Relaxed structures from a DFT study of interstitial Cu at the intrinsic stacking fault on (111) in BN (F-43m)

They can include metastable forms and reference structures, such as a clean host or a free molecule. Learned potentials proposed many of the starting structures, and made any amorphous part.

A guest at one site (B132CuN132, charge +1), relaxed in r2SCAN:
265
Lattice="7.6573 -4.4209 0 0 8.8419 0 0 0 22.9619" pbc="T T T"
N 3.829 -2.21 1.536
N 6.381 -2.211 1.536
N 0 0.001 1.537
N 2.552 0.001 1.536
N 5.105 0.001 1.535
N 1.276 2.211 1.537
N 3.829 2.211 1.536
N 6.382 2.211 1.536
N 0.001 4.422 1.536
N 2.553 4.421 1.537
N 5.105 4.421 1.537
N 1.277 6.632 1.537
B 5.105 -2.948 2.053
B 1.276 -0.736 2.053
B 3.828 -0.736 2.051
B 6.381 -0.737 2.051
B 0 1.474 2.053
B 2.552 1.475 2.053
B 5.106 1.475 2.051
B 1.276 3.685 2.053
B 3.829 3.684 2.053
B 6.382 3.685 2.053
B 0.001 5.896 2.053
B 2.553 5.895 2.053
N 5.105 -2.948 3.619
N 1.276 -0.736 3.62
N 3.828 -0.735 3.614
N 6.381 -0.738 3.614
N 0 1.473 3.62
N 2.552 1.475 3.619
N 5.107 1.475 3.614
N 1.276 3.685 3.619
N 3.829 3.684 3.619
N 6.382 3.685 3.62
N 0.001 5.896 3.619
N 2.553 5.895 3.619
B 6.382 -3.685 4.135
B 2.552 -1.473 4.131
B 5.102 -1.473 4.126
B 1.275 0.738 4.135
B 3.831 0.74 4.126
B 6.383 0.734 4.126
B 0 2.947 4.131
B 2.552 2.948 4.133
B 5.106 2.948 4.131
B 1.277 5.159 4.133
B 3.829 5.157 4.133
B 0.001 7.37 4.135
N 6.381 -3.685 5.708
N 2.553 -1.472 5.699
N 5.098 -1.471 5.69
N 7.656 -1.474 5.699
N 1.276 0.738 5.708
N 3.834 0.742 5.69
N 6.383 0.73 5.69
N 2.552 2.949 5.704
N 5.106 2.947 5.699
N 1.278 5.159 5.704
N 3.829 5.157 5.704
N 0.001 7.369 5.708
B 6.369 -2.203 6.202
B 0 0.001 6.228
B 2.564 0.008 6.202
B 5.105 0.001 6.202
B 1.275 2.213 6.217
B 3.831 2.214 6.21
B 6.382 2.197 6.202
B 0.002 4.418 6.21
B 2.553 4.421 6.217
B 5.104 4.419 6.217
B 1.279 6.632 6.217
B 3.825 6.632 6.21
N 6.353 -2.191 7.757
N 0 0.001 7.83
N 2.583 0.016 7.757
N 5.105 0.001 7.777
N 1.273 2.217 7.796
N 3.831 2.216 7.785
N 6.379 2.177 7.757
N 0.003 4.417 7.785
N 2.553 4.421 7.791
N 5.102 4.415 7.796
N 1.284 6.632 7.796
N 3.823 6.632 7.785
B 7.615 -2.888 8.288
B 1.348 -0.729 8.288
B 3.845 -0.736 8.295
B 6.373 -0.723 8.295
B 2.564 1.483 8.286
B 5.097 1.46 8.295
B 6.352 3.619 8.288
B 1.281 3.689 8.309
B 3.823 3.687 8.309
B 0.003 5.881 8.286
B 2.554 5.889 8.309
B 5.092 5.9 8.286
N 7.492 -2.714 9.819
N 1.561 -0.71 9.819
N 6.263 3.425 9.819
N 3.87 -0.739 9.884
N 6.363 -0.7 9.884
N 5.083 1.44 9.884
N 2.62 1.525 9.871
N 1.292 3.699 9.888
N 3.808 3.69 9.888
N 0.01 5.812 9.871
N 2.558 5.875 9.888
N 5.028 5.928 9.871
Cu 0 0.001 10.288
B 5.095 -1.425 10.412
B 3.876 0.722 10.412
B 6.344 0.705 10.412
B 5.025 2.91 10.418
B 0.007 3.036 10.418
B 2.556 2.973 10.42
B 1.297 5.143 10.42
B 3.805 5.148 10.42
B 2.625 7.318 10.418
B 6.256 -3.303 10.495
B 1.669 0.656 10.495
B 7.391 2.649 10.495
N 6.361 -3.615 12.009
N 5.098 -1.461 11.999
N 1.346 0.721 12.009
N 3.843 0.737 11.999
N 6.375 0.725 11.999
N 5.085 2.947 11.997
N 7.609 2.896 12.009
N 0.01 2.966 11.997
N 2.553 2.95 12
N 1.278 5.157 12
N 3.827 5.158 12
N 2.564 7.351 11.997
B 3.832 -0.732 12.539
B 6.377 -0.736 12.539
B 0.016 1.509 12.533
B 5.107 1.47 12.539
B 1.283 3.69 12.537
B 3.821 3.688 12.537
B 6.343 3.681 12.533
B 2.554 5.887 12.537
B 1.299 8.075 12.533
B 5.075 -2.921 12.558
B 7.65 1.436 12.558
B 2.59 1.487 12.558
N 5.097 -2.94 14.107
N 3.828 -0.734 14.102
N 6.38 -0.738 14.102
N 0.01 1.477 14.088
N 2.563 1.478 14.107
N 5.108 1.474 14.102
N 7.655 1.464 14.107
N 1.279 3.685 14.102
N 3.827 3.687 14.102
N 6.374 3.691 14.088
N 2.552 5.893 14.102
N 1.274 8.096 14.088
B 6.38 -3.679 14.624
B 5.103 -1.469 14.636
B 1.282 0.736 14.624
B 3.833 0.737 14.636
B 6.379 0.733 14.636
B 5.1 2.949 14.629
B 7.654 2.944 14.624
B 0.004 2.952 14.629
B 2.555 2.951 14.635
B 1.279 5.155 14.635
B 3.825 5.158 14.635
B 2.554 7.364 14.629
N 6.383 -3.682 16.174
N 2.552 -1.473 16.179
N 5.105 -1.472 16.183
N 1.277 0.736 16.174
N 3.83 0.737 16.183
N 6.381 0.736 16.183
N 0.001 2.947 16.179
N 2.553 2.949 16.183
N 5.106 2.949 16.179
N 7.656 2.948 16.174
N 1.277 5.157 16.183
N 3.828 5.158 16.183
B 3.828 -2.21 16.707
B 6.382 -2.209 16.705
B 0 0.001 16.701
B 2.553 0 16.705
B 5.105 0.001 16.71
B 1.277 2.211 16.704
B 3.829 2.211 16.707
B 6.381 2.211 16.705
B 0 4.421 16.707
B 2.553 4.421 16.709
B 5.105 4.422 16.704
B 1.276 6.632 16.704
N 3.828 -2.21 18.259
N 6.382 -2.21 18.258
N 0 0.001 18.256
N 2.552 0.001 18.258
N 5.105 0.001 18.261
N 1.276 2.21 18.258
N 3.83 2.211 18.259
N 6.382 2.211 18.258
N 0 4.421 18.259
N 2.553 4.421 18.261
N 5.106 4.422 18.258
N 1.276 6.632 18.258
B 5.105 -2.947 18.782
B 1.276 -0.736 18.781
B 3.829 -0.736 18.783
B 6.381 -0.737 18.783
B 0 1.474 18.781
B 2.553 1.474 18.782
B 5.105 1.474 18.783
B 1.276 3.684 18.782
B 3.829 3.685 18.782
B 6.382 3.685 18.781
B 0 5.895 18.782
B 2.552 5.895 18.782
N 5.105 -2.947 20.337
N 1.276 -0.736 20.337
N 3.829 -0.736 20.338
N 6.381 -0.737 20.338
N 0 1.474 20.337
N 2.553 1.474 20.337
N 5.105 1.474 20.338
N 1.276 3.684 20.338
N 3.829 3.685 20.338
N 6.382 3.685 20.337
N 0 5.895 20.337
N 2.552 5.895 20.338
B 6.381 -3.684 20.858
B 2.552 -1.473 20.859
B 5.105 -1.473 20.859
B 1.276 0.737 20.858
B 3.829 0.737 20.859
B 6.382 0.737 20.859
B 0 2.947 20.859
B 2.553 2.948 20.859
B 5.105 2.948 20.859
B 1.276 5.158 20.859
B 3.829 5.158 20.859
B 0 7.369 20.858
N 6.381 -3.684 22.417
N 2.553 -1.473 22.418
N 5.105 -1.473 22.418
N 1.276 0.737 22.417
N 3.829 0.737 22.418
N 6.382 0.737 22.418
N 0 2.948 22.418
N 2.553 2.948 22.418
N 5.105 2.948 22.418
N 1.277 5.158 22.418
N 3.829 5.158 22.418
N 0 7.369 22.417
B 3.829 -2.21 22.936
B 6.381 -2.21 22.936
B 0 0.001 22.936
B 2.552 0.001 22.936
B 5.105 0.001 22.936
B 1.276 2.211 22.936
B 3.829 2.211 22.936
B 6.382 2.211 22.936
B 0 4.422 22.936
B 2.553 4.421 22.936
B 5.105 4.421 22.936
B 1.277 6.632 22.936

A guest at one site (B132CuN132, charge +1), relaxed in r2SCAN:
265
Lattice="7.6573 -4.4209 0 0 8.8419 0 0 0 22.9619" pbc="T T T"
N 3.829 -2.21 1.54
N 6.382 -2.21 1.54
N 0 0 1.54
N 2.553 0 1.54
N 5.105 0 1.54
N 1.277 2.21 1.54
N 3.829 2.211 1.54
N 6.382 2.211 1.54
N 0 4.421 1.54
N 2.553 4.421 1.54
N 5.105 4.421 1.54
N 1.276 6.632 1.54
B 5.105 -2.947 2.059
B 1.276 -0.737 2.058
B 3.829 -0.737 2.059
B 6.381 -0.737 2.059
B 0 1.474 2.058
B 2.553 1.474 2.059
B 5.105 1.474 2.059
B 1.277 3.684 2.058
B 3.829 3.684 2.058
B 6.382 3.684 2.058
B 0 5.895 2.059
B 2.553 5.895 2.058
N 5.106 -2.947 3.622
N 1.276 -0.736 3.621
N 3.829 -0.737 3.622
N 6.382 -0.737 3.622
N 0 1.473 3.621
N 2.553 1.474 3.622
N 5.105 1.474 3.622
N 1.277 3.684 3.621
N 3.829 3.684 3.621
N 6.382 3.685 3.621
N 0 5.895 3.622
N 2.553 5.895 3.621
B 6.382 -3.684 4.138
B 2.552 -1.473 4.137
B 5.106 -1.473 4.138
B 1.276 0.737 4.138
B 3.829 0.737 4.138
B 6.381 0.737 4.138
B 0.001 2.947 4.137
B 2.553 2.948 4.137
B 5.106 2.948 4.137
B 1.277 5.158 4.137
B 3.829 5.158 4.137
B 0 7.369 4.138
N 6.382 -3.684 5.706
N 2.551 -1.473 5.702
N 5.106 -1.474 5.705
N 1.276 0.737 5.706
N 3.829 0.737 5.705
N 6.381 0.737 5.705
N 0.001 2.946 5.702
N 2.554 2.948 5.703
N 5.106 2.949 5.702
N 1.276 5.157 5.703
N 3.828 5.159 5.703
N 0 7.369 5.706
B 3.826 -2.208 6.215
B 6.383 -2.211 6.218
B 0 0 6.222
B 2.551 -0.001 6.218
B 5.105 0 6.218
B 1.278 2.211 6.217
B 3.832 2.212 6.215
B 6.382 2.213 6.218
B 0 4.418 6.215
B 2.553 4.421 6.216
B 5.105 4.422 6.217
B 1.276 6.631 6.217
N 3.823 -2.206 7.781
N 6.383 -2.212 7.79
N 0 0 7.798
N 2.551 -0.001 7.79
N 5.105 0 7.788
N 1.282 2.211 7.786
N 3.836 2.214 7.781
N 6.382 2.213 7.79
N 0 4.414 7.781
N 2.553 4.421 7.787
N 5.102 4.425 7.786
N 1.275 6.627 7.786
B 5.094 -2.939 8.29
B 3.826 -0.733 8.298
B 6.38 -0.741 8.298
B 0.011 1.475 8.306
B 2.565 1.479 8.29
B 5.11 1.475 8.298
B 7.656 1.46 8.29
B 1.279 3.683 8.297
B 3.829 3.687 8.297
B 6.375 3.693 8.306
B 2.551 5.894 8.297
B 1.272 8.096 8.306
N 5.08 -2.925 9.848
N 7.652 1.441 9.848
N 2.585 1.485 9.848
N 3.825 -0.729 9.873
N 6.377 -0.744 9.873
N 0.025 1.483 9.888
N 5.114 1.474 9.873
N 1.281 3.685 9.874
N 3.826 3.688 9.874
N 6.361 3.701 9.888
N 2.551 5.891 9.874
N 1.272 8.08 9.888
B 6.349 -3.602 10.372
B 5.09 -1.461 10.388
B 1.364 0.724 10.372
B 3.848 0.744 10.388
B 6.378 0.717 10.388
B 5.093 2.95 10.385
B 7.603 2.878 10.372
B 0.009 2.957 10.385
B 2.557 2.954 10.392
B 1.28 5.151 10.392
B 3.821 5.159 10.392
B 2.557 7.356 10.385
N 6.26 -3.39 11.911
N 1.592 0.695 11.911
N 7.464 2.695 11.911
N 5.075 -1.437 11.989
N 3.876 0.745 11.989
N 6.366 0.692 11.989
N 5.026 2.922 11.981
N 0.018 3.028 11.981
N 2.558 2.968 11.986
N 1.292 5.143 11.986
N 3.808 5.152 11.986
N 2.614 7.313 11.981
Cu 0 0 12.188
B 3.872 -0.717 12.52
B 6.343 -0.709 12.52
B 5.101 1.427 12.52
B 2.632 1.529 12.523
B 1.298 3.699 12.524
B 3.806 3.696 12.524
B 0.009 5.798 12.523
B 2.554 5.869 12.524
B 5.018 5.936 12.523
B 7.39 -2.654 12.605
B 1.665 -0.651 12.605
B 6.261 3.306 12.605
N 7.612 -2.903 14.101
N 1.338 -0.719 14.101
N 3.841 -0.735 14.103
N 6.374 -0.727 14.103
N 2.564 1.492 14.098
N 5.101 1.463 14.103
N 6.366 3.623 14.101
N 1.279 3.686 14.103
N 3.826 3.686 14.103
N 0.011 5.876 14.098
N 2.553 5.892 14.103
N 5.084 5.896 14.098
B 5.106 -1.47 14.637
B 3.831 0.735 14.637
B 6.379 0.736 14.637
B 1.293 0.767 14.621
B 2.555 2.956 14.636
B 1.283 5.152 14.636
B 3.821 5.155 14.636
B 6.348 5.158 14.621
B 0.018 7.339 14.621
B 2.586 -1.485 14.653
B 7.652 -1.439 14.653
B 5.079 2.925 14.653
N 2.561 -1.476 16.191
N 5.107 -1.474 16.186
N 7.656 -1.465 16.191
N 1.273 0.747 16.168
N 3.828 0.736 16.186
N 6.381 0.738 16.186
N 2.552 2.95 16.187
N 5.099 2.941 16.191
N 6.375 5.149 16.168
N 1.279 5.157 16.187
N 3.828 5.156 16.187
N 0.011 7.367 16.168
B 3.833 -2.213 16.718
B 6.379 -2.21 16.709
B 0 0 16.696
B 2.555 0.002 16.709
B 5.105 0 16.714
B 1.277 2.217 16.712
B 3.824 2.208 16.718
B 6.382 2.208 16.709
B 0.001 4.426 16.718
B 2.553 4.421 16.716
B 5.1 4.418 16.712
B 1.282 6.628 16.712
N 3.831 -2.211 18.266
N 6.381 -2.213 18.26
N 0 0 18.252
N 2.551 0.002 18.26
N 5.105 0 18.263
N 1.276 2.211 18.262
N 3.828 2.21 18.266
N 6.384 2.212 18.26
N 0 4.423 18.266
N 2.553 4.421 18.266
N 5.105 4.42 18.262
N 1.277 6.632 18.262
B 5.106 -2.948 18.789
B 1.276 -0.736 18.785
B 3.829 -0.736 18.788
B 6.381 -0.737 18.788
B 0 1.473 18.785
B 2.552 1.474 18.789
B 5.106 1.474 18.788
B 1.277 3.685 18.79
B 3.829 3.684 18.79
B 6.382 3.685 18.785
B 0.001 5.896 18.789
B 2.553 5.895 18.79
N 5.106 -2.947 20.342
N 1.276 -0.736 20.339
N 3.828 -0.736 20.341
N 6.381 -0.737 20.341
N 0 1.473 20.339
N 2.552 1.474 20.342
N 5.106 1.474 20.341
N 1.277 3.684 20.342
N 3.829 3.684 20.342
N 6.382 3.685 20.339
N 0.001 5.895 20.342
N 2.553 5.895 20.342
B 6.382 -3.684 20.864
B 2.552 -1.473 20.865
B 5.105 -1.474 20.865
B 1.276 0.737 20.864
B 3.829 0.737 20.865
B 6.382 0.737 20.865
B 0 2.947 20.865
B 2.553 2.947 20.866
B 5.106 2.948 20.865
B 1.277 5.158 20.866
B 3.829 5.158 20.866
B 0 7.369 20.864
N 6.382 -3.684 22.421
N 2.553 -1.473 22.421
N 5.105 -1.473 22.421
N 1.276 0.737 22.421
N 3.829 0.737 22.421
N 6.382 0.737 22.421
N 0 2.947 22.421
N 2.553 2.947 22.422
N 5.106 2.948 22.421
N 1.277 5.158 22.422
N 3.829 5.158 22.422
N 0 7.369 22.421
B 3.829 -2.21 22.942
B 6.381 -2.21 22.942
B 0 0 22.942
B 2.553 0 22.942
B 5.105 0 22.942
B 1.277 2.21 22.942
B 3.829 2.211 22.942
B 6.382 2.211 22.942
B 0 4.421 22.942
B 2.553 4.421 22.943
B 5.106 4.421 22.942
B 1.276 6.632 22.942

A guest at one site (B132CuN132, charge +1), relaxed in r2SCAN:
265
Lattice="7.6573 -4.4209 0 0 8.8419 0 0 0 22.9619" pbc="T T T"
N 3.829 -2.21 1.548
N 6.381 -2.21 1.547
N 0 0 1.548
N 2.553 0 1.548
N 5.105 0.001 1.548
N 1.276 2.211 1.548
N 3.829 2.211 1.548
N 6.381 2.211 1.548
N 0 4.422 1.548
N 2.553 4.421 1.548
N 5.105 4.421 1.548
N 1.277 6.632 1.547
B 5.105 -2.947 2.063
B 1.277 -0.736 2.063
B 3.829 -0.736 2.063
B 6.382 -0.736 2.063
B 0.001 1.474 2.063
B 2.553 1.474 2.063
B 5.105 1.474 2.063
B 1.277 3.685 2.063
B 3.829 3.685 2.063
B 6.382 3.685 2.063
B 0.001 5.895 2.063
B 2.553 5.895 2.063
N 5.106 -2.946 3.623
N 1.277 -0.736 3.623
N 3.83 -0.736 3.623
N 6.382 -0.736 3.623
N 0.001 1.474 3.623
N 2.554 1.475 3.623
N 5.106 1.474 3.623
N 1.277 3.685 3.623
N 3.83 3.685 3.623
N 6.382 3.685 3.623
N 0.001 5.895 3.623
N 2.553 5.896 3.623
B 6.382 -3.683 4.136
B 2.553 -1.472 4.136
B 5.106 -1.473 4.136
B 1.278 0.738 4.136
B 3.83 0.738 4.136
B 6.382 0.737 4.136
B 0.001 2.948 4.136
B 2.554 2.949 4.136
B 5.106 2.948 4.136
B 1.277 5.159 4.136
B 3.829 5.159 4.136
B 0.001 7.369 4.136
N 6.383 -3.682 5.7
N 2.554 -1.471 5.7
N 5.106 -1.472 5.7
N 1.279 0.739 5.7
N 3.831 0.738 5.7
N 6.383 0.736 5.699
N 0.002 2.948 5.7
N 2.555 2.949 5.7
N 5.106 2.949 5.699
N 1.278 5.159 5.7
N 3.829 5.16 5.699
N 0.002 7.369 5.7
B 3.828 -2.208 6.21
B 6.383 -2.208 6.211
B 0.003 0.002 6.209
B 2.556 0.003 6.211
B 5.107 0 6.211
B 1.28 2.213 6.211
B 3.831 2.212 6.21
B 6.383 2.21 6.208
B 0.002 4.42 6.21
B 2.553 4.423 6.211
B 5.105 4.423 6.208
B 1.279 6.632 6.211
N 3.827 -2.206 7.777
N 6.383 -2.207 7.778
N 0.004 0.003 7.775
N 2.559 0.004 7.778
N 5.108 0 7.779
N 1.283 2.214 7.778
N 3.832 2.213 7.778
N 6.383 2.208 7.773
N 0.003 4.418 7.777
N 2.553 4.424 7.779
N 5.103 4.424 7.773
N 1.28 6.632 7.778
B 5.099 -2.94 8.281
B 1.286 -0.733 8.28
B 3.833 -0.734 8.291
B 6.383 -0.735 8.291
B 0.008 1.481 8.28
B 2.559 1.478 8.29
B 5.107 1.469 8.284
B 1.28 3.687 8.291
B 3.826 3.688 8.284
B 6.38 3.684 8.269
B 0.003 5.887 8.281
B 2.554 5.896 8.291
N 5.097 -2.936 9.844
N 1.292 -0.733 9.848
N 0.01 1.486 9.848
N 6.38 3.684 9.832
N 0.006 5.883 9.844
N 3.835 -0.734 9.867
N 6.383 -0.733 9.867
N 2.56 1.479 9.863
N 5.104 1.467 9.855
N 1.281 3.689 9.867
N 3.822 3.687 9.855
N 2.557 5.895 9.867
B 6.377 -3.648 10.312
B 5.07 2.928 10.328
B 0.029 7.347 10.312
B 2.57 -1.477 10.374
B 5.108 -1.468 10.388
B 1.291 0.746 10.361
B 3.831 0.734 10.39
B 6.383 0.736 10.385
B 0.006 2.965 10.374
B 2.551 2.951 10.39
B 1.283 5.158 10.388
B 3.829 5.16 10.385
N 6.331 -3.646 11.861
N 1.32 0.763 11.949
N 5.052 2.917 11.933
N 0.008 7.307 11.861
N 2.587 -1.483 11.964
N 5.111 -1.472 11.982
N 3.838 0.734 11.983
N 6.379 0.734 11.98
N 0.009 2.983 11.964
N 2.554 2.957 11.983
N 1.28 5.162 11.982
N 3.825 5.158 11.98
B 6.288 3.631 12.067
B 1.396 -0.744 12.463
B 3.852 -0.736 12.52
B 6.378 -0.729 12.519
B 2.582 1.491 12.516
B 5.104 1.456 12.52
B 7.653 1.458 12.501
B 0.054 1.582 12.463
B 1.289 3.705 12.52
B 3.813 3.692 12.52
B 2.557 5.888 12.519
B 5.089 5.9 12.501
Cu 7.386 4.265 13.275
N 1.359 -0.74 14.133
N 3.846 -0.743 14.099
N 6.384 -0.73 14.097
N 0.039 1.548 14.133
N 2.572 1.485 14.1
N 5.097 1.465 14.1
N 7.651 1.478 14.104
N 1.279 3.703 14.099
N 3.817 3.682 14.1
N 2.559 5.894 14.097
N 5.105 5.888 14.104
N 6.285 3.629 14.44
B 2.588 -1.488 14.648
B 5.114 -1.472 14.634
B 3.837 0.73 14.635
B 6.372 0.736 14.633
B 0.005 2.986 14.648
B 2.551 2.959 14.635
B 1.282 5.165 14.634
B 3.823 5.151 14.633
B 1.336 0.772 14.67
B 5.047 2.914 14.693
B 7.612 2.874 14.765
B 6.295 5.156 14.765
N 2.564 -1.481 16.203
N 5.108 -1.472 16.195
N 1.282 0.741 16.205
N 3.825 0.731 16.196
N 6.377 0.739 16.195
N 2.545 2.947 16.196
N -0.001 2.961 16.203
N 1.279 5.16 16.195
N 3.828 5.154 16.195
N 6.373 -3.656 16.264
N 5.062 2.923 16.253
N 0.02 7.348 16.264
B 3.834 -2.213 16.727
B 2.559 -0.006 16.729
B 5.102 0 16.723
B 1.274 2.22 16.729
B 3.81 2.2 16.75
B 0 4.428 16.727
B 2.55 4.419 16.723
B 6.38 -2.191 16.751
B 0.005 0.003 16.751
B 6.364 2.199 16.756
B 5.085 4.412 16.756
B 1.292 6.621 16.751
N 3.832 -2.213 18.28
N 6.38 -2.199 18.294
N 0.002 0.002 18.291
N 2.552 -0.003 18.281
N 5.103 0 18.279
N 1.273 2.212 18.281
N 3.814 2.203 18.295
N 6.376 2.205 18.295
N -0.001 4.425 18.28
N 2.551 4.419 18.279
N 5.097 4.419 18.295
N 1.285 6.626 18.294
B 5.103 -2.945 18.812
B 7.656 -2.943 18.811
B 1.28 -0.739 18.811
B 3.829 -0.738 18.804
B 6.38 -0.731 18.81
B 2.547 1.471 18.811
B 5.097 1.47 18.813
B 1.275 3.686 18.804
B 3.821 3.68 18.813
B 6.378 3.683 18.813
B 0.001 5.893 18.812
B 2.556 5.891 18.81
N 5.104 -2.946 20.361
N 7.656 -2.946 20.361
N 1.277 -0.738 20.361
N 3.828 -0.738 20.357
N 6.38 -0.733 20.361
N 2.548 1.471 20.362
N 5.102 1.472 20.362
N 1.275 3.685 20.357
N 3.825 3.683 20.362
N 6.38 3.684 20.361
N 0 5.894 20.361
N 2.555 5.893 20.361
B 6.38 -3.683 20.881
B 2.553 -1.475 20.88
B 5.104 -1.472 20.88
B 7.656 -1.472 20.88
B 1.275 0.736 20.882
B 3.826 0.736 20.881
B 6.38 0.737 20.882
B 2.55 2.946 20.881
B 5.103 2.946 20.881
B 1.277 5.157 20.88
B 3.828 5.157 20.882
B 0 7.368 20.881
N 6.381 -3.684 22.435
N 2.553 -1.474 22.434
N 5.105 -1.473 22.434
N 1.275 0.737 22.436
N 3.828 0.736 22.435
N 6.381 0.738 22.435
N 0 2.948 22.434
N 2.551 2.947 22.435
N 5.104 2.947 22.435
N 1.276 5.158 22.434
N 3.829 5.158 22.435
N 0 7.368 22.435
B 3.829 -2.21 22.953
B 6.381 -2.21 22.952
B 0 0 22.953
B 2.552 0 22.953
B 5.105 0 22.953
B 1.276 2.211 22.953
B 3.828 2.21 22.952
B 6.381 2.211 22.953
B 0 4.421 22.953
B 2.552 4.421 22.953
B 5.105 4.421 22.953
B 1.276 6.632 22.952
